Relaxed structures from a DFT study of the aqueous cleavage of the Sn-O bond of Sn(OH)3-OSn(OH)3 (a cluster model of SnO2) by OH⁻; 3 further explicit waters, hydrolysis

They can include metastable forms and fragments. Learned potentials proposed many of the starting structures.

The reactants' complex (13 H, 11 O and 2 Sn atoms, charge -1, singlet), relaxed in B3LYP-D4 in a continuum of water:
26
pbc="F F F"
O 1.471 2.498 -1.865
Sn 1.263 0.509 -1.725
O 1.966 0.248 -3.62
O -0.593 -0.259 -2.071
O 0.478 0.97 0.224
Sn -0.305 -0.253 1.804
O 1.449 -1.29 1.549
O -1.204 -1.679 2.966
O 0.414 0.975 3.266
O 2.531 -0.77 -0.88
O -1.186 -1.531 0.139
O -1.988 0.892 1.569
O -2.583 1.459 -1.053
H 1.807 2.734 -2.745
H 2.152 -0.688 -3.793
H -0.669 -0.669 -2.948
H 1.338 -2.219 1.804
H -0.969 -1.534 3.895
H 1.319 0.717 3.501
H 2.198 -1.011 0.026
H -0.806 -2.424 0.115
H -1.017 -1.132 -0.771
H -2.734 0.475 2.025
H -1.926 0.899 -1.516
H 0.006 1.818 0.202
H -2.411 1.265 -0.099

The products' complex (13 H, 11 O and 2 Sn atoms, charge -1, singlet), relaxed in B3LYP-D4 in a continuum of water:
26
pbc="F F F"
O 0.534 -1.789 -3.655
Sn 0.425 -0.522 -2.09
O -0.338 -2.122 -0.988
O -1.302 0.482 -1.698
O 1.86 -0.273 -0.699
Sn -0.558 0.152 2.236
O 1.011 -1.057 1.86
O -1.865 -0.249 3.693
O -1.01 1.51 0.843
O 1.212 0.965 -3.265
O 0.39 1.45 3.473
O -1.603 -1.413 1.061
O 1.566 2.387 0.072
H 0.89 -1.328 -4.431
H -0.884 -2.705 -1.537
H -1.347 1.284 -2.243
H 1.759 -0.806 2.426
H -2.465 -0.968 3.438
H -1.198 1.099 -0.04
H 1.429 1.738 -2.72
H 1.806 1.479 -0.225
H 1.051 1.962 2.981
H -1.098 -1.719 0.192
H 0.637 2.262 0.366
H 1.594 -0.665 0.165
H -2.497 -1.152 0.784
